Relaxed structures: C2/m As2Te3(001) on P-3m1 Ag2BaS2(0001)

4 cells of As2Te3(001) on 7 of Ag2BaS2(0001), with [110] along [1-100]; the film is strained by +0.3% and −2.8% in the plane and +1.8% along its normal. The learned potential PET-MAD placed the film on the substrate, for up to three pairs of terminations. DFT then relaxed up to 6 Å on each side of the interface, with the rest of the substrate held and the rest of the film rigid, and the same atoms of each slab alone.

The interface (56 Ag, 48 As, 28 Ba, 56 S and 72 Te atoms), relaxed in r2SCAN+rVV10:
260
Lattice="0 7.5389 0 -15.2341 -3.7695 0 0 0 71.68" pbc="T T F"
Ag -13.056 -2.514 6.998
Ag -15.232 1.256 6.998
Ag -10.88 1.256 6.998
Ag -6.527 1.256 6.998
Ag -2.175 1.256 6.998
Ag -8.704 5.025 6.998
Ag -4.351 5.025 6.998
S -10.88 -1.257 7.47
S -6.527 -1.257 7.47
S -13.056 2.513 7.47
S -8.704 2.513 7.47
S -4.351 2.513 7.47
S 0.001 2.513 7.47
S -2.175 6.282 7.47
Ba -15.232 -3.769 9.399
Ba -13.056 0 9.399
Ba -8.703 0 9.399
Ba -4.35 0 9.399
Ba -10.879 3.77 9.399
Ba -6.527 3.77 9.399
Ba -2.174 3.77 9.399
S -13.055 -2.514 11.242
S -15.232 1.255 11.242
S -10.879 1.255 11.242
S -6.526 1.255 11.242
S -2.174 1.255 11.242
S -8.703 5.025 11.242
S -4.35 5.025 11.242
Ag -10.882 -1.256 12.126
Ag -6.529 -1.256 12.126
Ag -13.058 2.513 12.126
Ag -8.705 2.513 12.126
Ag -4.353 2.513 12.126
Ag 0 2.513 12.126
Ag -2.176 6.282 12.126
Ag -13.058 -2.513 13.906
Ag -10.882 1.257 13.906
Ag -6.529 1.257 13.906
Ag -2.176 1.257 13.906
Ag -8.705 5.026 13.906
Ag -4.353 5.026 13.906
Ag 0 5.026 13.906
S -10.882 -1.256 14.775
S -6.529 -1.256 14.775
S -13.058 2.513 14.775
S -8.705 2.513 14.775
S -4.353 2.513 14.775
S 0 2.513 14.775
S -2.176 6.282 14.775
Ba -13.058 0 16.618
Ba -8.705 0 16.618
Ba -4.353 0 16.618
Ba 0 0 16.618
Ba -10.882 3.77 16.618
Ba -6.529 3.77 16.618
Ba -2.176 3.769 16.618
S -13.058 -2.513 18.461
S -10.882 1.257 18.461
S -6.529 1.257 18.461
S -2.176 1.257 18.461
S -8.705 5.026 18.461
S -4.353 5.026 18.461
S 0 5.026 18.461
Ag -10.882 -1.256 19.329
Ag -6.529 -1.256 19.329
Ag -13.058 2.513 19.329
Ag -8.705 2.513 19.329
Ag -4.353 2.513 19.329
Ag 0 2.513 19.329
Ag -2.176 6.282 19.329
Ag -13.058 -2.513 21.109
Ag -10.882 1.257 21.109
Ag -6.529 1.257 21.109
Ag -2.176 1.257 21.109
Ag -8.705 5.026 21.109
Ag -4.353 5.026 21.109
Ag 0 5.026 21.109
S -10.882 -1.256 21.977
S -6.529 -1.256 21.977
S -13.058 2.513 21.977
S -8.705 2.513 21.977
S -4.353 2.513 21.977
S 0 2.513 21.977
S -2.176 6.282 21.977
Ba -13.058 0 23.821
Ba -8.705 0 23.821
Ba -4.353 0 23.821
Ba 0 0 23.821
Ba -10.882 3.77 23.821
Ba -6.529 3.77 23.821
Ba -2.176 3.769 23.821
S -13.058 -2.513 25.664
S -10.882 1.257 25.664
S -6.529 1.257 25.664
S -2.176 1.257 25.664
S -8.705 5.026 25.664
S -4.353 5.026 25.664
S 0 5.026 25.664
Ag -10.882 -1.256 26.532
Ag -6.529 -1.256 26.532
Ag -13.058 2.513 26.532
Ag -8.705 2.513 26.532
Ag -4.353 2.513 26.532
Ag 0 2.513 26.532
Ag -2.176 6.282 26.532
Ag -13.058 -2.513 28.312
Ag -10.882 1.257 28.312
Ag -6.529 1.257 28.312
Ag -2.176 1.257 28.312
Ag -8.705 5.026 28.312
Ag -4.353 5.026 28.312
Ag 0 5.026 28.312
S -10.874 -1.252 29.184
S -6.528 -1.25 29.181
S -13.055 2.511 29.171
S -8.691 2.519 29.17
S -4.357 2.506 29.179
S -0.005 2.505 29.184
S -2.189 6.278 29.178
Ba -13.068 0.006 31.009
Ba -8.698 0.033 31.023
Ba -4.361 0 31.045
Ba -10.866 3.754 31.015
Ba -6.517 3.788 31.032
Ba -2.197 3.769 31.025
Ba -0.007 7.503 31.026
S -13.044 -2.594 32.851
S -2.187 1.215 32.915
S -10.879 1.292 32.939
S -4.354 5.041 32.937
S -0.017 4.994 32.903
S -8.68 5.06 32.888
S -6.542 1.318 32.956
Ag -10.991 -1.178 33.446
Ag -0.072 2.501 33.482
Ag -6.593 -1.129 33.636
Ag -8.725 2.538 33.644
Ag -4.362 2.492 33.621
Ag -13.091 2.444 33.715
Ag -2.173 6.291 33.684
As -2.5 3.503 35.641
As -6.428 4.261 35.551
As -10.363 -2.413 35.751
As -14.057 -1.248 35.814
Te -5.872 -0.869 36.476
Te -9.652 -0.001 36.506
Te -13.396 1.188 36.536
Te -2.017 5.928 36.548
Te -4.695 2.781 37.038
Te -8.581 3.588 37.062
Te -12.506 -2.831 37.326
Te -1.004 1.987 37.275
As -7.958 -1.219 38.472
As -11.727 -0.189 38.514
As -0.302 4.58 38.532
As -4.142 5.414 38.505
Te -7.338 1.16 39.601
Te -3.544 0.267 39.657
Te -11.117 2.196 39.677
Te -14.948 3.181 39.731
Te -13.935 -0.731 40.245
Te -2.467 3.96 40.222
Te -10.128 -1.699 40.266
Te -6.275 4.87 40.267
As -5.685 -0.238 41.406
As -9.493 0.704 41.406
As -13.302 1.646 41.406
As -1.877 6.358 41.406
Te -1.204 1.367 42.876
Te -5.012 2.31 42.876
Te -8.821 3.252 42.876
Te -12.629 4.194 42.876
Te -7.799 -0.64 43.376
Te -11.608 0.303 43.376
Te -0.182 5.015 43.376
Te -3.99 5.957 43.376
As -3.382 0.772 44.403
As -7.191 1.715 44.403
As -10.999 2.657 44.403
As -14.808 3.599 44.403
As -10.077 -1.497 45.714
As -13.886 -0.554 45.714
As -2.46 4.158 45.714
As -6.269 5.1 45.714
Te -5.65 -0.085 46.738
Te -9.459 0.858 46.738
Te -13.267 1.8 46.738
Te -1.841 6.512 46.738
Te -12.252 -2.088 47.243
Te -0.826 2.623 47.243
Te -4.635 3.566 47.243
Te -8.443 4.508 47.243
As -7.764 -0.487 48.709
As -11.573 0.456 48.709
As -0.147 5.168 48.709
As -3.956 6.11 48.709
Te -3.323 1.015 49.806
Te -7.131 1.957 49.806
Te -10.94 2.899 49.806
Te -14.748 3.842 49.806
Te -9.912 -0.96 50.483
Te -13.72 -0.018 50.483
Te -2.295 4.694 50.483
Te -6.103 5.636 50.483
As -1.666 -0.4 51.58
As -5.475 0.543 51.58
As -9.283 1.485 51.58
As -13.092 2.427 51.58
Te -12.419 -2.563 53.051
Te -0.993 2.148 53.051
Te -4.802 3.091 53.051
Te -8.61 4.033 53.051
Te -3.78 -0.801 53.55
Te -7.589 0.141 53.55
Te -11.397 1.084 53.55
Te -15.206 2.026 53.55
As -14.597 -3.158 54.577
As -3.172 1.553 54.577
As -6.98 2.496 54.577
As -10.789 3.438 54.577
As -9.867 -0.716 55.888
As -13.675 0.227 55.888
As -2.25 4.939 55.888
As -6.058 5.881 55.888
Te -1.631 -0.246 56.912
Te -5.44 0.697 56.912
Te -9.248 1.639 56.912
Te -13.057 2.581 56.912
Te -12.041 -1.307 57.417
Te -0.616 3.405 57.417
Te -4.424 4.347 57.417
Te -8.233 5.289 57.417
As -3.745 -0.648 58.883
As -7.554 0.294 58.883
As -11.362 1.237 58.883
As -15.171 2.179 58.883
Te -14.542 -2.928 59.998
Te -3.116 1.784 59.998
Te -6.925 2.726 59.998
Te -10.733 3.669 59.998
Te -5.891 -1.151 60.663
Te -9.7 -0.208 60.663
Te -13.508 0.734 60.663
Te -2.083 5.446 60.663
As -1.464 0.321 61.783
As -5.272 1.263 61.783
As -9.081 2.205 61.783
As -12.889 3.148 61.783
Te -12.204 -1.757 63.194
Te -0.779 2.955 63.194
Te -4.587 3.898 63.194
Te -8.396 4.84 63.194
Te -3.55 -0.006 63.762
Te -7.359 0.936 63.762
Te -11.167 1.879 63.762
Te -14.976 2.821 63.762
As -14.376 -2.348 64.653
As -2.95 2.364 64.653
As -6.759 3.306 64.653
As -10.567 4.249 64.653

The strained slab of C2/m As2Te3(001) alone (48 As and 72 Te atoms), relaxed in r2SCAN+rVV10:
120
Lattice="0 7.5389 0 -15.2341 -3.7695 0 0 0 43.2" pbc="T T F"
As -10.25 -2.246 7.149
As -14.057 -1.304 7.148
As -2.63 3.409 7.149
As -6.44 4.35 7.149
Te -5.839 -0.801 7.983
Te -9.647 0.142 7.983
Te -13.456 1.084 7.983
Te -2.029 5.798 7.982
Te -12.416 -2.795 8.646
Te -0.989 1.917 8.646
Te -4.797 2.86 8.645
Te -8.607 3.803 8.646
As -7.934 -1.115 9.967
As -11.742 -0.173 9.967
As -0.318 4.54 9.967
As -4.125 5.481 9.966
Te -3.51 0.326 11.117
Te -7.319 1.269 11.117
Te -11.127 2.212 11.117
Te -14.935 3.155 11.117
Te -10.096 -1.664 11.716
Te -13.905 -0.721 11.715
Te -2.481 3.991 11.716
Te -6.288 4.933 11.716
As -5.667 -0.191 12.861
As -9.475 0.752 12.861
As -13.284 1.694 12.861
As -1.858 6.406 12.861
Te -1.185 1.415 14.331
Te -4.994 2.357 14.331
Te -8.802 3.3 14.331
Te -12.611 4.242 14.331
Te -7.781 -0.592 14.831
Te -11.589 0.351 14.831
Te -0.164 5.062 14.831
Te -3.972 6.005 14.831
As -3.364 0.82 15.858
As -7.172 1.763 15.858
As -10.981 2.705 15.858
As -14.789 3.647 15.858
As -10.059 -1.449 17.169
As -13.867 -0.506 17.169
As -2.442 4.205 17.169
As -6.25 5.148 17.169
Te -5.632 -0.037 18.193
Te -9.44 0.906 18.193
Te -13.249 1.848 18.193
Te -1.823 6.56 18.193
Te -12.233 -2.041 18.698
Te -0.807 2.671 18.698
Te -4.616 3.614 18.698
Te -8.425 4.556 18.698
As -7.746 -0.439 20.163
As -11.554 0.504 20.163
As -0.129 5.215 20.163
As -3.937 6.158 20.163
Te -3.304 1.062 21.261
Te -7.113 2.005 21.261
Te -10.921 2.947 21.261
Te -14.73 3.89 21.261
Te -9.893 -0.912 21.938
Te -13.702 0.03 21.938
Te -2.276 4.742 21.938
Te -6.085 5.684 21.938
As -1.647 -0.352 23.035
As -5.456 0.591 23.035
As -9.265 1.533 23.035
As -13.073 2.475 23.035
Te -12.4 -2.516 24.506
Te -0.975 2.196 24.506
Te -4.783 3.139 24.506
Te -8.592 4.081 24.506
Te -3.762 -0.753 25.005
Te -7.57 0.189 25.005
Te -11.379 1.132 25.005
Te -15.187 2.074 25.005
As -14.579 -3.111 26.032
As -3.153 1.601 26.032
As -6.962 2.544 26.032
As -10.77 3.486 26.032
As -9.848 -0.668 27.343
As -13.657 0.275 27.343
As -2.231 4.986 27.343
As -6.04 5.929 27.343
Te -1.613 -0.198 28.367
Te -5.421 0.744 28.367
Te -9.23 1.687 28.367
Te -13.038 2.629 28.367
Te -12.023 -1.26 28.872
Te -0.597 3.452 28.872
Te -4.406 4.395 28.872
Te -8.214 5.337 28.872
As -3.727 -0.6 30.338
As -7.535 0.342 30.338
As -11.344 1.285 30.338
As -15.152 2.227 30.338
Te -14.523 -2.88 31.453
Te -3.098 1.832 31.453
Te -6.906 2.774 31.453
Te -10.715 3.716 31.453
Te -5.872 -1.103 32.118
Te -9.681 -0.16 32.118
Te -13.49 0.782 32.118
Te -2.064 5.494 32.118
As -1.445 0.369 33.238
As -5.254 1.311 33.238
As -9.062 2.253 33.238
As -12.871 3.196 33.238
Te -12.186 -1.709 34.649
Te -0.76 3.003 34.649
Te -4.569 3.945 34.649
Te -8.377 4.888 34.649
Te -3.531 0.042 35.217
Te -7.34 0.984 35.217
Te -11.149 1.926 35.217
Te -14.957 2.869 35.217
As -14.357 -2.3 36.108
As -2.932 2.412 36.108
As -6.74 3.354 36.108
As -10.549 4.297 36.108
